Relaxed structures: F-43m BN(100) on P-421m BaSe3(001)

8 cells of BN(100) on 1 of BaSe3(001), with [001] along [100]; the film is strained by +1.2% and +1.2% in the plane and −0.5% along its normal. The learned potential PET-MAD placed the film on the substrate, for up to three pairs of terminations. DFT then relaxed up to 6 Å on each side of the interface, with the rest of the substrate held and the rest of the film rigid, and the same atoms of each slab alone.

The interface (64 B, 12 Ba, 64 N and 36 Se atoms), relaxed in r2SCAN+rVV10:
176
Lattice="7.3075 0 0 0 7.3075 0 0 0 53.76" pbc="T T F"
Se 5.935 2.296 6.602
Se 1.35 5.029 6.611
Se 7.296 3.659 7.991
Ba 7.306 0.019 8.526
Ba 3.65 3.667 8.523
Se 3.659 0.01 9.376
Se 2.22 1.436 10.612
Se 5.088 5.875 10.604
Se 5.886 2.237 10.778
Se 1.414 5.074 10.775
Se 0 3.654 12.079
Ba 0 0 12.804
Ba 3.654 3.654 12.804
Se 3.654 0 13.528
Se 2.256 1.397 14.86
Se 5.051 5.91 14.86
Se 5.91 2.256 14.976
Se 1.397 5.051 14.976
Se 0 3.654 16.308
Ba 0 0 17.032
Ba 3.654 3.654 17.032
Se 3.654 0 17.757
Se 2.256 1.397 19.089
Se 5.051 5.91 19.089
Se 5.91 2.256 19.205
Se 1.397 5.051 19.205
Se 0 3.654 20.537
Ba 0 0 21.261
Ba 3.654 3.654 21.261
Se 3.654 0 21.985
Se 2.256 1.397 23.317
Se 5.051 5.91 23.317
Se 5.91 2.256 23.433
Se 1.397 5.051 23.433
Se 0 3.654 24.765
Ba 0 0 25.49
Ba 3.654 3.654 25.49
Se 3.629 0.023 26.237
Se 5.058 5.893 27.499
Se 2.234 1.409 27.588
Se 5.844 2.209 27.669
Se 1.441 5.113 27.655
Se 7.282 3.683 28.861
Ba 3.61 3.78 29.79
Ba 7.141 7.307 29.792
Se 4.183 6.738 31.364
Se 2.362 1.242 31.525
Se 6.132 4.773 31.571
B 2.3 1.226 33.494
B 6.005 4.824 33.512
B 5.946 1.178 33.872
B 2.323 4.869 33.878
N 6.866 0.296 34.263
N 3.131 0.379 34.314
N 1.451 2.06 34.322
N 5.067 2.095 34.271
N 3.211 3.954 34.262
N 6.83 3.984 34.35
N 5.154 5.66 34.319
N 1.41 5.753 34.273
B 0.494 1.195 35.169
B 4.112 1.201 35.163
B 2.314 3.016 35.172
B 5.965 3.026 35.181
B 4.172 4.84 35.162
B 0.479 4.852 35.182
B 5.974 6.646 35.161
B 2.307 6.708 35.162
N 1.384 0.276 36.094
N 5.04 0.264 36.073
N 3.234 2.125 36.094
N 6.891 2.116 36.088
N 1.393 3.929 36.088
N 5.043 3.917 36.102
N 3.245 5.778 36.07
N 6.898 5.776 36.102
B 2.312 1.198 36.983
B 5.966 1.193 36.974
B 0.488 3.022 36.984
B 4.138 3.02 36.991
B 5.968 4.848 36.985
B 2.318 4.852 36.974
B 0.489 6.679 36.991
B 4.14 6.675 36.973
N 3.227 0.282 37.88
N 6.881 0.282 37.88
N 1.4 2.109 37.88
N 5.054 2.109 37.88
N 3.227 3.936 37.88
N 6.881 3.936 37.88
N 1.4 5.763 37.88
N 5.054 5.763 37.88
B 0.487 1.196 38.778
B 4.141 1.196 38.778
B 2.314 3.022 38.778
B 5.968 3.022 38.778
B 0.487 4.849 38.778
B 4.141 4.849 38.778
B 2.314 6.676 38.778
B 5.968 6.676 38.778
N 1.4 0.282 39.676
N 5.054 0.282 39.676
N 3.227 2.109 39.676
N 6.881 2.109 39.676
N 1.4 3.936 39.676
N 5.054 3.936 39.676
N 3.227 5.763 39.676
N 6.881 5.763 39.676
B 2.314 1.196 40.574
B 5.968 1.196 40.574
B 0.487 3.022 40.574
B 4.141 3.022 40.574
B 2.314 4.849 40.574
B 5.968 4.849 40.574
B 0.487 6.676 40.574
B 4.141 6.676 40.574
N 3.227 0.282 41.472
N 6.881 0.282 41.472
N 1.4 2.109 41.472
N 5.054 2.109 41.472
N 3.227 3.936 41.472
N 6.881 3.936 41.472
N 1.4 5.763 41.472
N 5.054 5.763 41.472
B 0.487 1.196 42.37
B 4.141 1.196 42.37
B 2.314 3.022 42.37
B 5.968 3.022 42.37
B 0.487 4.849 42.37
B 4.141 4.849 42.37
B 2.314 6.676 42.37
B 5.968 6.676 42.37
N 1.4 0.282 43.267
N 5.054 0.282 43.267
N 3.227 2.109 43.267
N 6.881 2.109 43.267
N 1.4 3.936 43.267
N 5.054 3.936 43.267
N 3.227 5.763 43.267
N 6.881 5.763 43.267
B 2.314 1.195 44.151
B 5.968 1.195 44.151
B 0.487 3.022 44.152
B 4.141 3.022 44.152
B 2.314 4.849 44.151
B 5.968 4.849 44.151
B 0.487 6.676 44.152
B 4.141 6.676 44.152
N 3.216 0.293 45.053
N 6.87 0.293 45.053
N 1.41 2.099 45.053
N 5.064 2.099 45.053
N 3.216 3.947 45.053
N 6.87 3.947 45.053
N 1.41 5.752 45.053
N 5.064 5.752 45.053
B 0.487 1.196 45.957
B 4.141 1.196 45.957
B 2.313 3.022 45.958
B 5.967 3.022 45.958
B 0.487 4.85 45.957
B 4.141 4.85 45.957
B 2.313 6.676 45.958
B 5.967 6.676 45.958
N 1.386 0.271 46.858
N 5.04 0.271 46.858
N 3.239 2.123 46.855
N 6.893 2.123 46.855
N 1.386 3.924 46.858
N 5.04 3.924 46.858
N 3.239 5.777 46.855
N 6.893 5.777 46.855
B 0.485 3.023 47.23
B 4.139 3.023 47.23
B 0.485 6.676 47.23
B 4.139 6.676 47.23

The strained slab of F-43m BN(100) alone (64 B and 64 N atoms), relaxed in r2SCAN+rVV10:
128
Lattice="7.3075 0 0 0 7.3075 0 0 0 26.88" pbc="T T F"
B 2.292 1.198 6.755
B 5.947 1.197 6.754
B 2.289 4.853 6.757
B 5.946 4.851 6.759
N 3.189 0.301 7.145
N 6.845 0.3 7.144
N 1.394 2.096 7.142
N 5.049 2.094 7.141
N 3.187 3.956 7.147
N 6.843 3.953 7.149
N 5.049 5.749 7.145
N 1.393 5.752 7.143
B 0.464 1.201 8.044
B 4.119 1.2 8.044
B 2.29 3.024 8.045
B 5.944 3.022 8.046
B 0.467 4.852 8.045
B 4.117 4.854 8.046
B 2.288 6.682 8.045
B 5.947 6.679 8.044
N 1.364 0.276 8.957
N 5.022 0.274 8.953
N 3.218 2.125 8.955
N 6.87 2.124 8.958
N 1.369 3.929 8.957
N 5.022 3.929 8.954
N 3.214 5.781 8.954
N 6.869 5.775 8.954
B 2.293 1.199 9.851
B 5.945 1.197 9.852
B 0.467 3.025 9.854
B 4.121 3.026 9.854
B 2.294 4.854 9.852
B 5.946 4.851 9.852
B 0.464 6.677 9.854
B 4.121 6.679 9.852
N 3.207 0.285 10.748
N 6.86 0.285 10.748
N 1.38 2.112 10.748
N 5.034 2.112 10.748
N 3.207 3.939 10.748
N 6.86 3.939 10.748
N 1.38 5.766 10.748
N 5.034 5.766 10.748
B 0.466 1.198 11.646
B 4.12 1.198 11.646
B 2.293 3.025 11.646
B 5.947 3.025 11.646
B 0.466 4.852 11.646
B 4.12 4.852 11.646
B 2.293 6.679 11.646
B 5.947 6.679 11.646
N 1.38 0.285 12.544
N 5.034 0.285 12.544
N 3.207 2.112 12.544
N 6.86 2.112 12.544
N 1.38 3.939 12.544
N 5.034 3.939 12.544
N 3.207 5.766 12.544
N 6.86 5.766 12.544
B 2.293 1.198 13.442
B 5.947 1.198 13.442
B 0.466 3.025 13.442
B 4.12 3.025 13.442
B 2.293 4.852 13.442
B 5.947 4.852 13.442
B 0.466 6.679 13.442
B 4.12 6.679 13.442
N 3.207 0.285 14.34
N 6.86 0.285 14.34
N 1.38 2.112 14.34
N 5.034 2.112 14.34
N 3.207 3.939 14.34
N 6.86 3.939 14.34
N 1.38 5.766 14.34
N 5.034 5.766 14.34
B 0.466 1.198 15.238
B 4.12 1.198 15.238
B 2.293 3.025 15.238
B 5.947 3.025 15.238
B 0.466 4.852 15.238
B 4.12 4.852 15.238
B 2.293 6.679 15.238
B 5.947 6.679 15.238
N 1.38 0.285 16.136
N 5.034 0.285 16.136
N 3.207 2.112 16.136
N 6.86 2.112 16.136
N 1.38 3.939 16.136
N 5.034 3.939 16.136
N 3.207 5.766 16.136
N 6.86 5.766 16.136
B 2.294 1.198 17.019
B 5.948 1.198 17.019
B 0.467 3.025 17.02
B 4.121 3.025 17.02
B 2.294 4.852 17.019
B 5.948 4.852 17.019
B 0.467 6.679 17.02
B 4.121 6.679 17.02
N 3.196 0.296 17.922
N 6.849 0.296 17.922
N 1.39 2.101 17.921
N 5.044 2.101 17.921
N 3.196 3.95 17.922
N 6.849 3.95 17.922
N 1.39 5.755 17.921
N 5.044 5.755 17.921
B 0.466 1.199 18.825
B 4.12 1.199 18.825
B 2.293 3.024 18.826
B 5.947 3.024 18.826
B 0.466 4.853 18.825
B 4.12 4.853 18.825
B 2.293 6.678 18.826
B 5.947 6.678 18.826
N 1.366 0.273 19.726
N 5.019 0.273 19.726
N 3.218 2.126 19.723
N 6.872 2.126 19.723
N 1.366 3.927 19.726
N 5.019 3.927 19.726
N 3.218 5.78 19.723
N 6.872 5.78 19.723
B 0.465 3.025 20.099
B 4.119 3.025 20.099
B 0.465 6.679 20.099
B 4.119 6.679 20.099

The interface (64 B, 12 Ba, 64 N and 36 Se atoms), relaxed in r2SCAN+rVV10:
176
Lattice="7.3075 0 0 0 7.3075 0 0 0 53.76" pbc="T T F"
Se 5.935 2.296 6.816
Se 1.35 5.029 6.826
Se 7.296 3.659 8.206
Ba 7.306 0.019 8.741
Ba 3.65 3.667 8.738
Se 3.659 0.01 9.59
Se 2.22 1.436 10.827
Se 5.088 5.875 10.819
Se 5.886 2.237 10.992
Se 1.414 5.074 10.99
Se 0 3.654 12.294
Ba 0 0 13.019
Ba 3.654 3.654 13.019
Se 3.654 0 13.743
Se 2.256 1.397 15.075
Se 5.051 5.91 15.075
Se 5.91 2.256 15.191
Se 1.397 5.051 15.191
Se 0 3.654 16.523
Ba 0 0 17.247
Ba 3.654 3.654 17.247
Se 3.654 0 17.972
Se 2.256 1.397 19.303
Se 5.051 5.91 19.303
Se 5.91 2.256 19.42
Se 1.397 5.051 19.42
Se 0 3.654 20.752
Ba 0 0 21.476
Ba 3.654 3.654 21.476
Se 3.654 0 22.2
Se 2.256 1.397 23.532
Se 5.051 5.91 23.532
Se 5.91 2.256 23.648
Se 1.397 5.051 23.648
Se 0 3.654 24.98
Ba 0 0 25.704
Ba 3.654 3.654 25.704
Se 3.639 0.016 26.412
Se 5.059 5.902 27.681
Se 2.291 1.366 27.853
Se 5.881 2.246 27.883
Se 1.408 5.082 27.881
Se 0.023 3.632 29.154
Ba 3.712 3.759 29.938
Ba 7.203 7.239 29.94
Se 3.643 0.07 30.8
Se 1.979 1.664 31.524
Se 5.648 5.292 31.898
N 0.28 3.348 32.617
N 3.721 7.153 32.648
N 3.744 3.458 32.708
N 0.178 7.195 32.708
B 6.69 4.25 33.29
B 4.644 6.278 33.357
B 2.902 0.714 33.455
B 6.743 0.567 33.635
B 0.92 2.707 33.637
B 4.497 2.771 33.629
B 3.059 4.194 33.635
B 0.86 6.439 33.631
N 3.776 1.653 34.397
N 5.635 3.463 34.367
N 0.167 5.301 34.368
N 3.784 5.324 34.377
N 1.971 7.16 34.406
N 5.61 7.151 34.372
N 0.149 1.659 34.452
N 1.968 3.479 34.451
B 4.708 0.74 35.285
B 1.067 0.753 35.343
B 2.874 2.559 35.338
B 6.512 2.577 35.307
B 1.05 4.421 35.309
B 4.73 4.412 35.283
B 2.887 6.227 35.289
B 6.521 6.204 35.282
N 1.972 1.656 36.221
N 5.615 1.657 36.2
N 0.133 3.492 36.206
N 3.802 3.486 36.204
N 1.97 5.319 36.201
N 5.623 5.311 36.189
N 0.14 7.133 36.205
N 3.798 7.138 36.197
B 2.881 0.745 37.099
B 6.535 0.745 37.099
B 1.054 2.572 37.099
B 4.708 2.572 37.099
B 2.881 4.399 37.099
B 6.535 4.399 37.099
B 1.054 6.226 37.099
B 4.708 6.226 37.099
N 0.141 1.659 37.997
N 3.795 1.659 37.997
N 1.968 3.485 37.997
N 5.622 3.485 37.997
N 0.141 5.312 37.997
N 3.795 5.312 37.997
N 1.968 7.139 37.997
N 5.622 7.139 37.997
B 1.054 0.745 38.895
B 4.708 0.745 38.895
B 2.881 2.572 38.895
B 6.535 2.572 38.895
B 1.054 4.399 38.895
B 4.708 4.399 38.895
B 2.881 6.226 38.895
B 6.535 6.226 38.895
N 1.968 1.659 39.793
N 5.622 1.659 39.793
N 0.141 3.485 39.793
N 3.795 3.485 39.793
N 1.968 5.312 39.793
N 5.622 5.312 39.793
N 0.141 7.139 39.793
N 3.795 7.139 39.793
B 2.881 0.745 40.691
B 6.535 0.745 40.691
B 1.054 2.572 40.691
B 4.708 2.572 40.691
B 2.881 4.399 40.691
B 6.535 4.399 40.691
B 1.054 6.226 40.691
B 4.708 6.226 40.691
N 0.141 1.659 41.588
N 3.795 1.659 41.588
N 1.968 3.485 41.588
N 5.622 3.485 41.588
N 0.141 5.312 41.588
N 3.795 5.312 41.588
N 1.968 7.139 41.588
N 5.622 7.139 41.588
B 1.054 0.745 42.486
B 4.708 0.745 42.486
B 2.881 2.572 42.486
B 6.535 2.572 42.486
B 1.054 4.399 42.486
B 4.708 4.399 42.486
B 2.881 6.226 42.486
B 6.535 6.226 42.486
N 1.967 1.658 43.39
N 5.621 1.658 43.39
N 0.14 3.485 43.38
N 3.793 3.485 43.38
N 1.967 5.312 43.39
N 5.621 5.312 43.39
N 0.14 7.139 43.38
N 3.793 7.139 43.38
B 2.896 0.728 44.266
B 6.55 0.728 44.266
B 1.037 2.588 44.266
B 4.691 2.588 44.266
B 2.896 4.382 44.266
B 6.55 4.382 44.266
B 1.037 6.242 44.266
B 4.691 6.242 44.266
N 0.139 1.657 45.185
N 3.793 1.657 45.185
N 1.967 3.485 45.185
N 5.62 3.485 45.185
N 0.139 5.311 45.185
N 3.793 5.311 45.185
N 1.967 7.139 45.185
N 5.62 7.139 45.185
B 1.259 0.952 46.002
B 4.913 0.952 46.002
B 2.672 2.363 46.002
B 6.326 2.363 46.002
B 1.259 4.606 46.002
B 4.913 4.606 46.002
B 2.672 6.017 46.002
B 6.326 6.017 46.002
N 1.965 1.658 46.948
N 5.619 1.658 46.948
N 1.965 5.312 46.948
N 5.619 5.312 46.948
